Relaxed structures: Im-3m Mo(110) on Ia-3 La2O3(110)

12 cells of Mo(110) on 1 of La2O3(110), with [2-21] along [1-1-1]; the film is strained by +3.9% and +3.9% in the plane and −3.1% along its normal. The learned potential PET-MAD placed the film on the substrate, for up to three pairs of terminations. DFT then relaxed up to 6 Å on each side of the interface, with the rest of the substrate held and the rest of the film rigid, and the same atoms of each slab alone.

The interface (La40Mo72O60), relaxed in r2SCAN+rVV10:
172
Lattice="9.8162 0 0 -3.2721 9.2548 0 0 0 44.8" pbc="T T F"
La 1.867 5.608 6.846
O 5.573 0.933 6.896
O 5.866 8.563 6.942
O 4.21 5.542 7.028
La 4.71 3.201 7.085
O -0.43 5.976 7.136
La -1.835 7.83 7.053
La 7.859 1.274 7.248
O 2.182 3.456 7.249
O 6.941 3.511 7.343
La 4.751 7.072 8.644
O -0.828 9.176 8.561
O 2.235 6.875 8.726
O -0.577 2.401 8.871
La -1.573 4.601 8.866
La 1.604 9.248 8.917
O 7.155 6.83 8.967
O 7.274 0.117 9.213
La 1.767 2.192 9.179
O 4.268 2.349 9.198
O 7.106 3.474 10.79
O 4.337 5.976 10.779
La -1.453 7.955 10.757
O -0.543 5.659 10.9
La 8.341 1.429 10.955
O 2.224 3.686 11.028
La 1.822 6.041 10.956
O 0.886 0.883 11.107
O 0.866 8.359 11.091
La 4.739 3.617 11.164
O 4.167 9.246 12.636
La 7.994 4.759 12.708
O -2.488 7.166 12.726
O 4.056 2.019 12.847
La 1.636 2.314 12.937
La 4.908 6.941 12.937
O -0.784 2.609 13.026
O 2.488 6.716 13.147
O 5.649 4.636 13.237
La 1.822 9.123 13.165
La 8.367 1.025 14.712
O 2.377 3.726 14.783
O -0.895 5.52 14.797
O 1.041 0.953 14.872
La 4.722 3.207 14.94
La -1.823 7.834 14.94
O 0.551 8.241 15.008
O 5.993 1.169 15.098
O 5.503 7.937 15.083
La 1.45 5.916 15.169
O 5.76 4.558 16.644
O 8.775 2.271 16.733
La 1.45 2.446 16.715
La 4.908 0 16.944
La -1.636 4.627 16.944
O 2.721 7.071 16.854
O 3.823 2.184 17.034
O 0.784 4.697 17.244
La 5.095 6.809 17.172
O -2.231 6.984 17.155
La 5.095 3.339 18.719
O 1.041 1.318 18.805
O 0.551 8.085 18.79
O 5.993 1.014 18.88
La 8.367 1.421 18.948
La 1.822 6.048 18.948
O 5.503 8.302 19.015
O 7.439 3.735 19.09
O 4.167 5.529 19.105
La -1.823 8.23 19.176
O 0.903 4.641 20.677
La 4.718 0.134 20.763
O 4.112 2.531 20.784
La 1.669 2.322 20.898
O 7.347 6.621 20.866
La 4.912 6.953 20.924
O 2.353 0.012 21.115
O 2.474 7.238 21.112
O 9.057 2.08 21.211
La -1.429 4.476 21.182
O 4.336 5.513 22.769
La 1.856 5.635 22.817
O 5.693 8.334 22.777
O 5.798 0.932 22.851
La -1.747 7.864 22.914
La 4.769 3.205 23.024
O 2.226 3.325 23.032
O 7.195 3.63 23.131
O -0.523 5.798 23.134
La 8.072 1.254 23.301
O 2.903 0.149 23.919
La 4.863 6.937 24.62
La 1.818 1.964 24.86
La -1.532 4.678 24.929
La 1.721 9.156 24.883
O 2.468 6.757 25.014
O -0.542 2.343 25.138
O 4.128 2.592 25.242
O 7.213 7.144 25.16
O 4.147 9.066 25.201
Mo 3.909 3.233 27.134
Mo 2.463 6.323 27.054
Mo -2.575 7.718 27.084
Mo 9.058 1.817 27.196
Mo 4.346 8.949 27.26
Mo 6.427 2.549 27.439
Mo 1.141 4.169 27.457
Mo 5.308 5.428 27.461
Mo -0.079 7.094 27.467
Mo 4.826 0.169 27.621
Mo 2.036 0.782 27.55
Mo 8.112 4.778 27.596
Mo 9.707 0.169 29.44
Mo 1.57 2.497 29.446
Mo 4.829 7.159 29.361
Mo 7.057 0.996 29.48
Mo 4.269 1.758 29.498
Mo 8.663 3.229 29.491
Mo 5.859 4.015 29.479
Mo 3.196 4.823 29.496
Mo 0.536 5.606 29.486
Mo 7.536 6.36 29.495
Mo 2.16 7.869 29.461
Mo -0.69 8.614 29.513
Mo 4.835 0.174 31.61
Mo 2.095 0.954 31.611
Mo 9.211 1.707 31.604
Mo 6.474 2.495 31.63
Mo 3.728 3.274 31.611
Mo 1.009 4.029 31.612
Mo 8.105 4.804 31.616
Mo 5.37 5.602 31.609
Mo 2.685 6.348 31.594
Mo -0.067 7.116 31.636
Mo 6.986 7.889 31.6
Mo 4.29 8.665 31.595
Mo 9.742 0.179 33.767
Mo 7.015 0.95 33.767
Mo 4.288 1.722 33.767
Mo 1.562 2.493 33.767
Mo 8.651 3.264 33.767
Mo 5.924 4.035 33.767
Mo 3.198 4.806 33.767
Mo 0.471 5.578 33.767
Mo 7.56 6.349 33.767
Mo 4.834 7.12 33.767
Mo 2.107 7.891 33.767
Mo -0.62 8.663 33.767
Mo 4.832 0.182 35.951
Mo 2.105 0.953 35.951
Mo 9.195 1.724 35.951
Mo 6.468 2.495 35.951
Mo 3.741 3.267 35.951
Mo 1.014 4.038 35.951
Mo 8.104 4.809 35.951
Mo 5.377 5.58 35.951
Mo 2.65 6.352 35.951
Mo -0.076 7.123 35.951
Mo 7.013 7.894 35.951
Mo 4.287 8.665 35.951
Mo 9.738 0.181 37.968
Mo 7.011 0.952 37.968
Mo 4.284 1.724 37.968
Mo 1.557 2.495 37.968
Mo 8.647 3.266 37.968
Mo 5.92 4.037 37.968
Mo 3.193 4.809 37.968
Mo 0.467 5.58 37.968
Mo 7.556 6.351 37.968
Mo 4.829 7.122 37.968
Mo 2.103 7.894 37.968
Mo -0.624 8.665 37.968

The strained slab of Im-3m Mo(110) alone (Mo72), relaxed in r2SCAN+rVV10:
72
Lattice="9.8162 0 0 -3.2721 9.2548 0 0 0 24" pbc="T T F"
Mo 4.824 0.166 6.717
Mo 2.098 0.937 6.717
Mo 9.187 1.708 6.717
Mo 6.46 2.479 6.717
Mo 3.733 3.251 6.717
Mo 1.007 4.022 6.717
Mo 8.096 4.793 6.717
Mo 5.37 5.564 6.717
Mo 2.643 6.335 6.717
Mo -0.084 7.107 6.717
Mo 7.006 7.878 6.717
Mo 4.279 8.649 6.717
Mo 9.732 0.165 8.739
Mo 7.006 0.936 8.739
Mo 4.279 1.708 8.739
Mo 1.552 2.479 8.739
Mo 8.642 3.25 8.739
Mo 5.915 4.021 8.739
Mo 3.188 4.793 8.739
Mo 0.462 5.564 8.739
Mo 7.551 6.335 8.739
Mo 4.824 7.106 8.739
Mo 2.098 7.877 8.739
Mo -0.629 8.649 8.739
Mo 4.824 0.166 10.897
Mo 2.097 0.937 10.897
Mo 9.187 1.708 10.897
Mo 6.46 2.479 10.897
Mo 3.733 3.25 10.897
Mo 1.007 4.022 10.897
Mo 8.096 4.793 10.897
Mo 5.37 5.564 10.897
Mo 2.643 6.335 10.897
Mo -0.084 7.107 10.897
Mo 7.006 7.878 10.897
Mo 4.279 8.649 10.897
Mo 9.732 0.165 13.064
Mo 7.005 0.936 13.064
Mo 4.279 1.708 13.064
Mo 1.552 2.479 13.064
Mo 8.642 3.25 13.064
Mo 5.915 4.021 13.064
Mo 3.188 4.792 13.064
Mo 0.461 5.564 13.064
Mo 7.551 6.335 13.064
Mo 4.824 7.106 13.064
Mo 2.097 7.877 13.064
Mo -0.629 8.649 13.064
Mo 4.822 0.168 15.248
Mo 2.095 0.939 15.248
Mo 9.185 1.71 15.248
Mo 6.458 2.482 15.248
Mo 3.732 3.253 15.248
Mo 1.005 4.024 15.248
Mo 8.094 4.795 15.248
Mo 5.367 5.566 15.248
Mo 2.641 6.338 15.248
Mo -0.086 7.109 15.248
Mo 7.004 7.88 15.248
Mo 4.277 8.651 15.248
Mo 9.728 0.167 17.265
Mo 7.001 0.938 17.265
Mo 4.274 1.71 17.265
Mo 1.548 2.481 17.265
Mo 8.637 3.252 17.265
Mo 5.91 4.023 17.265
Mo 3.184 4.795 17.265
Mo 0.457 5.566 17.265
Mo 7.546 6.337 17.265
Mo 4.82 7.108 17.265
Mo 2.093 7.88 17.265
Mo -0.634 8.651 17.265

The interface (La40Mo72O60), relaxed in r2SCAN+rVV10:
172
Lattice="9.8162 0 0 -3.2721 9.2548 0 0 0 44.8" pbc="T T F"
O 0.89 4.561 6.806
La 4.711 0.272 6.863
O 4.1 2.507 6.875
O 7.115 6.402 7.007
La 1.665 2.4 7.094
La 4.948 6.988 7.068
O 2.652 7.501 7.086
O -0.659 2.122 7.344
La -1.365 4.477 7.253
O 2.568 0.045 7.418
La 1.816 5.771 8.583
O 5.628 8.332 8.75
O 5.627 0.937 8.836
O 4.325 5.663 8.79
La -1.796 7.83 8.873
La 4.753 3.272 8.97
O 2.262 3.368 9.114
O 7.13 3.611 9.065
O -0.551 5.779 9.067
La 8.031 1.32 9.181
O 2.236 6.903 10.73
O -0.788 9.168 10.665
La 4.723 7.082 10.762
O -0.532 2.456 10.887
La 4.898 0.006 10.967
La -1.616 4.638 10.968
O 7.094 6.813 11.018
La 1.826 2.185 11.178
O 4.312 2.358 11.177
O 7.343 0.053 11.26
La -1.45 7.966 12.719
O 7.095 3.458 12.79
O 4.314 5.945 12.804
La 8.367 1.421 12.947
O -0.551 5.642 12.879
La 1.822 6.048 12.947
O 2.231 3.675 13.015
O 0.895 0.901 13.105
O 0.895 8.362 13.09
La 4.722 3.602 13.175
La 7.994 4.759 14.723
O -2.488 7.166 14.74
O 4.167 9.246 14.651
O 4.056 2.019 14.861
La 1.636 2.314 14.951
O -0.784 2.609 15.04
La 4.908 6.941 14.951
O 2.488 6.716 15.162
La 1.822 9.123 15.179
O 5.649 4.636 15.251
La 8.367 1.025 16.726
O 2.377 3.726 16.797
O -0.895 5.52 16.812
O 1.041 0.953 16.887
La 4.722 3.207 16.955
La -1.823 7.834 16.955
O 0.551 8.241 17.022
O 5.993 1.169 17.112
O 5.503 7.937 17.097
La 1.45 5.916 17.183
O 8.775 2.271 18.748
La 1.45 2.446 18.73
O 5.76 4.558 18.658
O 2.721 7.071 18.869
La 4.908 0 18.958
O 3.823 2.184 19.048
La -1.636 4.627 18.958
La 5.095 6.809 19.187
O -2.231 6.984 19.169
O 0.784 4.697 19.259
La 5.098 3.319 20.72
O 6.005 1.018 20.755
O 1.024 1.339 20.843
O 0.611 8.092 20.826
La 8.355 1.402 20.973
La 1.842 6.052 20.963
O 7.486 3.752 21.137
La -1.78 8.269 21.14
O 5.53 8.268 21.136
O 4.201 5.527 21.166
O 3.843 2.567 22.568
La 4.799 0.214 22.682
O 0.772 4.737 22.772
O -2.315 6.634 22.795
La 5.022 6.824 23.041
O 2.658 7.363 22.986
La 1.627 2.287 23.12
O 2.418 0.002 23.237
O -0.704 2.103 23.159
La -1.544 4.371 23.221
O 6.306 1.819 23.621
La 1.865 5.791 24.628
La 4.851 3.36 24.687
La 7.989 0.918 24.814
La -1.703 7.792 24.798
O 5.844 8.134 25.014
O 2.443 3.492 25.121
O 6.786 4.851 25.097
O 4.113 5.7 25.099
O -0.2 6.017 25.978
Mo 6.823 4.866 27.037
Mo 2.343 3.256 27.11
Mo 4.161 5.838 27.155
Mo 5.635 7.957 27.224
Mo -0.379 4.227 27.34
Mo 3.503 0.32 27.371
Mo 0.872 1.165 27.407
Mo 1.329 6.557 27.444
Mo 2.829 8.785 27.4
Mo 7.931 1.917 27.479
Mo 5.213 2.509 27.465
Mo -1.381 7.116 27.534
Mo 4.624 4.203 29.349
Mo 8.434 0.264 29.431
Mo 3.001 1.825 29.447
Mo 0.305 2.642 29.444
Mo 1.923 4.903 29.374
Mo 6.216 6.461 29.401
Mo 3.538 7.285 29.42
Mo 5.693 1.066 29.461
Mo 7.363 3.377 29.46
Mo -0.881 5.656 29.471
Mo 0.78 8.024 29.463
Mo -1.976 8.816 29.457
Mo 4.069 5.706 31.545
Mo 1.343 6.46 31.55
Mo 3.523 0.311 31.581
Mo 0.799 1.082 31.57
Mo 7.898 1.835 31.57
Mo 5.159 2.64 31.569
Mo 2.468 3.4 31.558
Mo -0.271 4.147 31.589
Mo 6.777 4.934 31.566
Mo -1.401 7.251 31.583
Mo 5.702 8.007 31.565
Mo 2.981 8.776 31.581
Mo 8.436 0.304 33.725
Mo 5.709 1.075 33.725
Mo 2.982 1.847 33.725
Mo 0.256 2.618 33.725
Mo 7.345 3.389 33.725
Mo 4.619 4.16 33.725
Mo 1.892 4.931 33.725
Mo -0.835 5.703 33.725
Mo 6.255 6.474 33.725
Mo 3.528 7.245 33.725
Mo 0.801 8.016 33.725
Mo -1.926 8.788 33.725
Mo 3.526 0.307 35.909
Mo 0.799 1.078 35.909
Mo 7.889 1.849 35.909
Mo 5.162 2.62 35.909
Mo 2.435 3.392 35.909
Mo -0.291 4.163 35.909
Mo 6.798 4.934 35.909
Mo 4.071 5.705 35.909
Mo 1.345 6.477 35.909
Mo -1.382 7.248 35.909
Mo 5.707 8.019 35.909
Mo 2.981 8.79 35.909
Mo 8.432 0.306 37.927
Mo 5.705 1.077 37.927
Mo 2.978 1.849 37.927
Mo 0.251 2.62 37.927
Mo 7.341 3.391 37.927
Mo 4.614 4.162 37.927
Mo 1.888 4.934 37.927
Mo -0.839 5.705 37.927
Mo 6.25 6.476 37.927
Mo 3.524 7.247 37.927
Mo 0.797 8.019 37.927
Mo -1.93 8.79 37.927
